Relaxed surfaces of PCa3I3 (I4132)

Miller indices refer to the conventional cell with roughly a = 12.4 Å. A slab's termination, or an adsorbate's site, needn't be the most stable one. Unless it was free, the lattice is the bulk crystal's, which may come from another functional.

A (110) slab (24 Ca, 24 I and 8 P atoms), relaxed in r2SCAN:
56
Lattice="10.7226 0 0 -3.5742 10.1094 0 0 0 32.5825" pbc="T T F"
I 3.622 3.367 7.035
I 6.102 8.739 7.486
Ca 4.716 6.009 7.926
I -0.893 10.054 9.605
I -0.81 2.463 9.701
I 2.597 7.575 9.66
Ca 4.745 2.704 9.876
P 6.222 5.114 9.952
Ca 7.69 7.504 9.962
Ca 4.59 10.054 10.099
Ca 7.843 3.684 11.722
P 6.269 1.236 11.843
I 2.62 3.816 11.895
I -0.831 6.304 11.86
Ca 4.702 6.405 11.912
Ca 0.89 1.007 12.042
P 6.257 8.844 12.002
Ca 0.876 9.127 12.048
Ca 8.032 0.029 13.813
Ca 4.491 2.26 13.911
Ca -2.646 7.844 13.971
P 2.697 0.011 14.092
I -0.876 2.58 14.145
I 2.656 7.558 14.146
I 6.313 5.011 14.209
Ca 1.168 1.092 16.279
I 6.298 1.296 16.317
I 2.697 3.843 16.266
I -0.882 6.282 16.26
I 6.217 8.845 16.323
Ca 0.64 9.047 16.304
I 9.814 2.496 18.437
I 6.194 5.095 18.373
I 2.725 7.616 18.437
P 2.686 0.019 18.491
Ca -2.445 7.702 18.612
Ca 4.208 2.46 18.672
Ca 0.924 5.055 18.769
Ca 1.165 1.341 20.534
Ca 0.653 8.756 20.54
P -0.895 6.32 20.581
I 6.299 1.215 20.687
P 2.65 3.795 20.74
Ca 8.045 4.041 20.671
I 6.221 8.9 20.722
Ca 4.433 6.096 20.86
Ca 0.801 5.151 22.483
P 6.322 5.043 22.631
Ca 8.085 7.225 22.62
Ca 4.542 2.847 22.706
I 9.851 2.446 22.923
I 2.592 7.64 22.882
I -0.946 10.091 22.978
Ca 7.667 3.922 24.656
I -0.943 6.138 25.097
I 5.541 2.01 25.547

A (110) slab (24 Ca, 24 I and 8 P atoms), relaxed in r2SCAN with the first 27 atoms held:
56
Lattice="10.7226 0 0 -3.5742 10.1094 0 0 0 30.42" pbc="T T F"
Ca 4.468 2.799 11.783
Ca 8.042 7.311 11.783
P 6.255 5.055 11.94
I 2.681 0 11.992
I 9.829 2.482 11.966
I 2.681 7.628 11.966
I 6.255 1.218 14.102
Ca 7.786 3.972 14.129
Ca 4.724 6.137 14.129
I 6.255 8.891 14.102
I 2.638 3.776 14.155
I -0.851 6.334 14.155
I 2.681 0 16.265
I -0.851 2.543 16.291
P 6.255 5.055 16.317
I 2.638 7.567 16.291
Ca 4.724 2.618 16.474
Ca 7.786 7.492 16.474
Ca 8.042 0 16.631
Ca 7.786 3.701 18.35
Ca 4.724 6.409 18.35
P 6.255 1.264 18.506
I 2.638 3.821 18.506
I -0.851 6.288 18.506
P 6.255 8.846 18.506
Ca 0.894 0.992 18.663
Ca 0.894 9.117 18.663
I 6.255 5.055 7.374
I -0.936 2.674 7.457
I 2.723 7.435 7.457
P 2.681 0 7.734
Ca 4.134 2.277 7.846
Ca -2.346 7.832 7.846
Ca 0.894 5.055 8.08
Ca 1.094 1.329 9.56
Ca 0.693 8.78 9.56
I 6.363 1.248 9.72
I 6.146 8.861 9.72
P 2.69 3.784 9.773
P -0.903 6.325 9.773
Ca 8.048 4.061 9.863
Ca 4.462 6.048 9.863
Ca 0.894 5.055 11.689
Ca 8.042 0 20.418
P 2.681 0 20.67
Ca 4.497 2.293 20.654
I -0.934 2.688 20.686
I 2.721 7.421 20.686
Ca -2.71 7.817 20.654
I 6.255 5.055 20.786
Ca 1.074 1.293 22.523
Ca 0.714 8.817 22.523
I 6.262 1.002 22.96
I 6.248 9.107 22.96
I 2.866 3.557 23.127
I -1.079 6.553 23.127

A (100) slab (24 Ca, 24 I and 8 P atoms), relaxed in r2SCAN:
56
Lattice="12.3814 0 0 0 12.3814 0 0 0 24.7492" pbc="T T F"
I 10.878 1.533 7.161
I 1.503 4.658 7.161
I 4.665 7.745 7.579
I 7.716 10.827 7.579
Ca 1.489 1.212 7.715
I 4.57 1.549 7.695
I 7.811 4.642 7.695
Ca 10.893 4.979 7.715
P 10.845 7.775 7.836
Ca 1.277 7.952 7.755
Ca 11.104 10.62 7.755
P 1.537 10.798 7.836
Ca 8.03 7.721 8.056
Ca 4.352 10.851 8.056
Ca 10.634 7.785 10.653
Ca 1.747 10.787 10.653
I 7.784 1.538 10.756
I 1.471 1.602 10.842
I 10.911 4.589 10.842
I 4.597 4.653 10.756
Ca 4.869 7.948 10.832
Ca 7.512 10.625 10.832
I 1.581 7.639 10.862
P 7.739 7.754 10.877
P 4.642 10.818 10.877
I 10.8 10.933 10.862
Ca 4.647 1.323 10.992
Ca 7.734 4.867 10.992
Ca 7.734 7.514 13.757
Ca 4.647 11.058 13.757
I 10.8 1.448 13.887
P 4.642 1.563 13.872
Ca 7.512 1.757 13.917
Ca 4.869 4.434 13.917
P 7.739 4.627 13.872
I 1.581 4.743 13.887
I 10.911 7.793 13.907
I 1.471 10.779 13.907
I 4.597 7.728 13.994
I 7.784 10.844 13.994
Ca 1.747 1.594 14.096
Ca 10.634 4.596 14.096
Ca 4.352 1.53 16.693
Ca 8.03 4.66 16.693
P 1.537 1.584 16.914
P 10.845 4.607 16.914
Ca 11.104 1.761 16.994
Ca 1.277 4.43 16.994
Ca 10.893 7.402 17.034
Ca 1.489 11.17 17.034
I 7.811 7.739 17.054
I 4.57 10.833 17.054
I 7.716 1.555 17.17
I 4.665 4.636 17.17
I 1.503 7.724 17.588
I 10.878 10.849 17.588

A (310) slab (36 Ca, 36 I and 12 P atoms), relaxed in r2SCAN:
84
Lattice="12.3814 0 0 -6.1907 19.5768 0 0 0 26.8365" pbc="T T F"
I -4.737 17.733 7.443
I 1.594 17.847 7.394
I 4.456 11.489 7.617
I 4.608 1.234 8.032
Ca 4.61 18.013 7.97
I -1.364 10.763 8.445
Ca 1.244 1.111 8.533
Ca 7.962 1.276 8.639
P 10.831 1.082 8.678
Ca 1.664 11.318 8.691
I 1.549 4.123 8.963
I 7.773 13.68 9.37
Ca 10.614 3.737 9.489
Ca 4.965 3.902 9.488
P 7.757 3.914 9.626
Ca 4.336 13.926 9.588
P 1.517 13.789 9.724
Ca -1.286 13.604 9.822
Ca 1.729 16.504 10.346
I -1.554 6.885 10.382
I -1.578 16.69 10.355
I 4.625 6.814 10.492
P 4.627 16.663 10.455
Ca -4.879 16.587 10.585
Ca 7.702 6.498 10.74
Ca 4.61 19.49 11.252
I 1.651 9.762 11.428
I 7.7 9.778 11.375
I 7.648 0.002 11.499
I 1.615 0.065 11.476
Ca -1.542 9.956 11.686
I 4.586 2.86 12.445
Ca 7.774 3.193 12.356
I 4.681 12.664 12.436
Ca 1.338 12.867 12.357
I 10.921 2.962 12.527
P -1.554 12.719 12.507
Ca 7.959 12.938 12.489
Ca 4.858 15.731 13.2
I 1.538 5.756 13.335
Ca -1.765 15.472 13.328
P -4.638 15.681 13.322
P 7.744 5.853 13.514
Ca -1.765 6.062 13.509
I 1.538 15.779 13.501
Ca 4.858 5.803 13.636
Ca 7.959 8.596 14.347
P -1.554 8.816 14.329
I -1.46 18.572 14.31
I 4.681 8.871 14.4
I 4.586 18.675 14.391
Ca 1.338 8.667 14.479
Ca -4.607 18.341 14.48
Ca -1.542 11.579 15.15
I 1.457 1.956 15.338
I 7.806 1.893 15.361
I 1.651 11.772 15.409
I 7.7 11.756 15.461
Ca 4.61 2.044 15.584
Ca -4.679 15.036 16.096
Ca 7.502 4.947 16.251
I 4.625 14.72 16.345
P 4.627 4.872 16.381
I 10.804 4.844 16.481
Ca 1.729 5.03 16.491
I -1.554 14.65 16.455
Ca -1.286 7.93 17.015
P 1.517 7.745 17.112
Ca 4.336 7.608 17.248
P -4.624 17.62 17.211
Ca 4.965 17.632 17.349
Ca -1.768 17.797 17.347
I 7.773 7.855 17.466
I 1.549 17.412 17.874
Ca 1.664 10.217 18.146
Ca 1.771 0.681 18.197
P 4.64 0.876 18.158
Ca 7.435 0.846 18.304
I -1.364 10.772 18.391
I 10.799 0.723 18.805
Ca 4.61 3.521 18.866
I 4.456 10.045 19.22
I 1.594 3.687 19.443
I 7.645 3.801 19.394

A (210) slab (48 Ca, 48 I and 16 P atoms), relaxed in r2SCAN with the first 56 atoms held:
112
Lattice="12.3814 0 0 0 27.6858 0 0 0 27.5782" pbc="T T F"
Ca 11.055 10.481 11.515
Ca 1.769 3.263 11.614
Ca 4.422 10.184 11.614
Ca 7.738 17.601 11.614
P 4.643 3.461 11.713
I 10.834 3.511 11.696
P 1.548 10.382 11.713
I 4.606 17.27 11.696
I 10.871 17.287 11.746
I 1.585 24.192 11.696
I 7.701 24.242 11.679
I 7.738 10.399 11.762
Ca 7.517 3.362 11.911
Ca 10.834 24.324 12.01
Ca 4.643 6.13 12.8
Ca 1.326 27.093 12.899
I 1.548 20.056 13.047
I 1.511 6.213 13.13
I 7.776 6.262 13.114
I 4.68 13.167 13.064
I 10.797 13.184 13.114
P 7.738 20.072 13.097
I 4.643 26.944 13.114
P 10.834 26.994 13.097
Ca 1.548 12.854 13.196
Ca 10.612 20.27 13.196
Ca 7.96 27.192 13.196
Ca 4.865 19.973 13.295
Ca 4.865 2.176 14.283
Ca 10.612 1.878 14.382
Ca 1.548 9.295 14.382
I 1.511 15.936 14.448
Ca 7.96 22.643 14.382
I 1.548 2.093 14.531
P 7.738 2.076 14.481
I 4.68 8.981 14.514
I 10.797 8.965 14.465
I 7.776 15.886 14.465
P 10.834 22.841 14.481
I 4.643 22.891 14.465
Ca 1.326 22.742 14.679
Ca 4.643 16.018 14.778
Ca 10.834 25.51 15.568
Ca 7.517 18.787 15.667
I 10.871 4.862 15.832
I 7.738 11.75 15.816
I 4.606 4.878 15.882
P 1.548 11.766 15.866
I 10.834 18.638 15.882
P 4.643 18.688 15.866
I 1.585 25.643 15.882
I 7.701 25.593 15.899
Ca 7.738 4.548 15.965
Ca 4.422 11.965 15.965
Ca 1.769 18.886 15.965
Ca 11.055 11.667 16.064
I 1.61 9.189 7.337
P 7.716 9.319 7.697
Ca 10.435 9.498 7.709
Ca 5.025 9.144 7.868
I 1.654 4.958 8.807
I 7.672 4.724 8.902
I 4.583 12.027 8.911
Ca 7.983 11.766 8.959
P 10.843 11.872 9.068
Ca 1.27 11.744 9.251
Ca 4.656 5.036 9.401
I 7.872 15.073 9.595
Ca 7.588 7.76 9.991
I 7.74 0.598 10.198
I 10.885 7.573 10.158
Ca 10.843 14.389 10.232
I 4.78 21.121 10.156
I 10.649 21.623 10.179
P 4.658 7.672 10.285
Ca 1.771 7.815 10.357
I 1.532 14.615 10.361
P 1.546 0.755 10.49
Ca 4.232 0.901 10.536
Ca 11.243 0.673 10.62
Ca 7.636 21.41 10.695
Ca 7.632 0.722 16.892
I 1.532 7.536 17.215
Ca 1.769 14.272 17.18
P 1.55 21.424 17.244
Ca 11.008 21.573 17.174
I 10.659 0.677 17.326
Ca 10.841 7.754 17.346
P 4.627 14.514 17.317
Ca 4.469 21.259 17.293
I 7.732 21.514 17.316
I 4.753 1.007 17.373
I 10.886 14.554 17.394
Ca 7.569 14.393 17.578
I 7.866 7.078 17.974
Ca 1.264 10.401 18.335
Ca 4.72 17.227 18.261
Ca 1.63 23.939 18.395
P 10.841 10.273 18.507
Ca 7.978 10.38 18.619
I 7.777 17.375 18.584
I 10.988 24.404 18.64
I 4.567 10.137 18.673
I 1.495 17.131 18.7
I 4.499 23.895 19.119
Ca 1.447 20.044 19.638
Ca 5.021 13.025 19.714
Ca 10.424 12.653 19.863
P 7.709 12.824 19.871
I 1.585 12.987 20.227
I 4.447 19.745 20.217
I 10.965 20.442 20.201
